Relaxed structures from a DFT study of C on Ge's site at the intrinsic stacking fault on (111) in Ge (Fd-3m)

They can include metastable forms, forms that only their symmetry keeps from distorting, and reference structures, such as a clean host or a free molecule. Many lattices were held, and may come from another functional. Learned potentials proposed many of the starting structures, and made any amorphous part.

A periodic cell with the fault and a point defect at one site (1 C and 191 Ge atoms), relaxed in r2SCAN:
192
Lattice="12.0491 -6.9566 0 0 13.9131 0 0 0 26.2725" pbc="T T T"
Ge 0 0 2.089
Ge 6.032 -3.481 2.439
Ge 10.048 -3.473 2.435
Ge 4.017 -0.006 2.435
Ge 8.033 0.001 2.436
Ge 2.003 3.483 2.435
Ge 6.019 3.476 2.439
Ge 10.035 3.482 2.435
Ge 0 6.965 2.439
Ge 4.016 6.957 2.436
Ge 8.033 6.95 2.435
Ge 2.016 10.439 2.435
Ge 1.966 -1.133 3.163
Ge 0.001 2.269 3.163
Ge 10.085 5.823 3.164
Ge 8.042 -4.641 3.251
Ge 6.028 -1.161 3.253
Ge 10.042 -1.155 3.253
Ge 4.01 2.316 3.251
Ge 8.03 2.319 3.253
Ge 2.008 5.801 3.253
Ge 6.023 5.797 3.253
Ge 0.001 9.285 3.251
Ge 4.021 9.275 3.253
Ge 8.036 -4.637 5.71
Ge 6.025 -1.156 5.71
Ge 10.041 -1.16 5.71
Ge 1.976 -1.139 5.651
Ge 0.001 2.281 5.651
Ge 4.016 2.32 5.71
Ge 8.037 2.321 5.71
Ge 2.01 5.796 5.71
Ge 6.027 5.801 5.71
Ge 10.076 5.818 5.652
Ge 0.001 9.278 5.71
Ge 4.015 9.277 5.71
Ge 10.047 -5.798 6.52
Ge 3.995 -2.304 6.493
Ge 8.033 -2.318 6.531
Ge 2.006 1.159 6.52
Ge 6.026 1.164 6.531
Ge 10.045 1.16 6.531
Ge 0.002 4.612 6.493
Ge 4.02 4.638 6.531
Ge 8.058 4.653 6.493
Ge 2.008 8.117 6.531
Ge 6.027 8.12 6.531
Ge 0.002 11.6 6.52
Ge 10.044 -5.798 8.983
Ge 4.003 -2.31 8.964
Ge 8.032 -2.318 8.989
Ge 2.005 1.158 8.983
Ge 6.025 1.161 8.989
Ge 10.042 1.16 8.989
Ge 0 4.623 8.964
Ge 4.017 4.639 8.989
Ge 8.046 4.646 8.964
Ge 2.008 8.116 8.989
Ge 6.024 8.118 8.989
Ge 0 11.599 8.983
Ge 6.016 -3.471 9.799
Ge 10.043 -3.479 9.809
Ge 0.001 0.001 9.814
Ge 4.015 0.002 9.809
Ge 8.034 0.001 9.813
Ge 2.008 3.477 9.809
Ge 6.035 3.485 9.8
Ge 10.044 3.482 9.809
Ge 0.001 6.946 9.8
Ge 4.017 6.958 9.813
Ge 8.036 6.958 9.809
Ge 2.008 10.438 9.809
Ge 6.021 -3.475 12.282
Ge 10.044 -3.477 12.29
Ge 0.001 0.001 12.293
Ge 4.016 -0.001 12.291
Ge 8.034 0.001 12.292
Ge 2.007 3.48 12.291
Ge 6.03 3.482 12.283
Ge 10.041 3.481 12.291
Ge 0.001 6.953 12.283
Ge 4.017 6.958 12.292
Ge 8.034 6.956 12.29
Ge 2.01 10.437 12.291
Ge 10.04 -5.796 13.119
Ge 4.017 -2.319 13.127
Ge 8.031 -2.32 13.115
Ge 2.009 1.16 13.119
Ge 6.024 1.162 13.116
Ge 10.043 1.159 13.116
Ge 0 4.639 13.127
Ge 4.018 4.636 13.116
Ge 8.031 4.638 13.127
Ge 2.005 8.116 13.116
Ge 6.025 8.119 13.115
Ge 0 11.594 13.119
Ge 10.04 -5.796 15.598
Ge 4.02 -2.321 15.61
Ge 8.031 -2.319 15.596
Ge 2.008 1.16 15.599
Ge 6.024 1.161 15.597
Ge 10.042 1.16 15.596
Ge 0 4.643 15.61
Ge 4.017 4.637 15.597
Ge 8.028 4.636 15.61
Ge 2.007 8.116 15.597
Ge 6.024 8.117 15.596
Ge 0 11.594 15.598
Ge 6.033 -3.482 16.437
Ge 10.039 -3.477 16.426
Ge 0 0.001 16.42
Ge 4.018 0.003 16.426
Ge 8.033 0.001 16.421
Ge 2.011 3.48 16.426
Ge 6.017 3.474 16.438
Ge 10.042 3.477 16.426
Ge 0 6.967 16.438
Ge 4.017 6.958 16.42
Ge 8.031 6.959 16.426
Ge 2.008 10.434 16.426
Ge 12.047 -6.957 18.878
Ge 6.04 -3.488 18.904
Ge 10.04 -3.477 18.887
Ge 4.016 -0.001 18.887
Ge 8.031 0 18.881
Ge 12.047 0.019 18.904
Ge 2.006 3.48 18.887
Ge 6.006 3.468 18.904
Ge 10.038 3.478 18.887
Ge 4.015 6.957 18.881
Ge 8.03 6.955 18.887
Ge 2.008 10.434 18.887
Ge 8.054 -4.651 19.741
Ge 12.048 -4.637 19.697
Ge 2.007 -1.159 19.697
Ge 6.027 -1.162 19.705
Ge 10.041 -1.155 19.706
Ge 3.992 2.306 19.741
Ge 8.027 2.318 19.706
Ge 2.006 5.802 19.705
Ge 6.02 5.794 19.706
Ge 10.039 5.797 19.697
Ge -0.001 9.302 19.741
Ge 4.02 9.274 19.705
Ge 8.07 -4.66 22.221
Ge 12.048 -4.643 22.156
Ge 2.002 -1.157 22.156
Ge 6.025 -1.166 22.166
Ge 10.043 -1.155 22.166
Ge 3.977 2.297 22.221
Ge 8.025 2.32 22.166
Ge 12.048 2.363 22.221
Ge 2.002 5.802 22.166
Ge 6.021 5.791 22.166
Ge 10.043 5.799 22.156
Ge 4.021 9.276 22.166
Ge 4.011 -2.317 22.982
Ge 8.04 -2.323 22.986
Ge 12.048 -2.323 22.982
Ge 6.015 1.154 22.986
Ge 10.04 1.169 22.986
Ge 4.007 4.634 22.986
Ge 8.035 4.64 22.982
Ge 2.008 8.125 22.986
Ge 6.032 8.111 22.986
Ge 10.1 -5.832 23.054
Ge 1.947 1.125 23.054
Ge -0.001 11.664 23.054
Ge 8.073 -2.358 25.44
Ge 4.023 -2.324 25.441
Ge 5.968 1.144 25.44
Ge 10.054 1.216 25.44
Ge -0.001 4.647 25.441
Ge 3.974 4.598 25.44
Ge 8.024 4.633 25.441
Ge 6.08 8.1 25.44
Ge 1.994 8.172 25.44
Ge 10.323 -5.961 25.549
Ge 1.725 0.997 25.549
Ge 12.048 4.964 25.549
Ge 10.099 -3.556 26.258
Ge 6.038 -3.485 26.254
C 0 0 26.252
Ge 3.919 -0.012 26.258
Ge 8.032 0.001 26.253
Ge 1.949 3.401 26.258
Ge 6.01 3.471 26.254
Ge 10.078 3.569 26.258
Ge 8.13 6.945 26.258
Ge 0 6.972 26.254
Ge 4.017 6.957 26.253
Ge 1.97 10.525 26.258
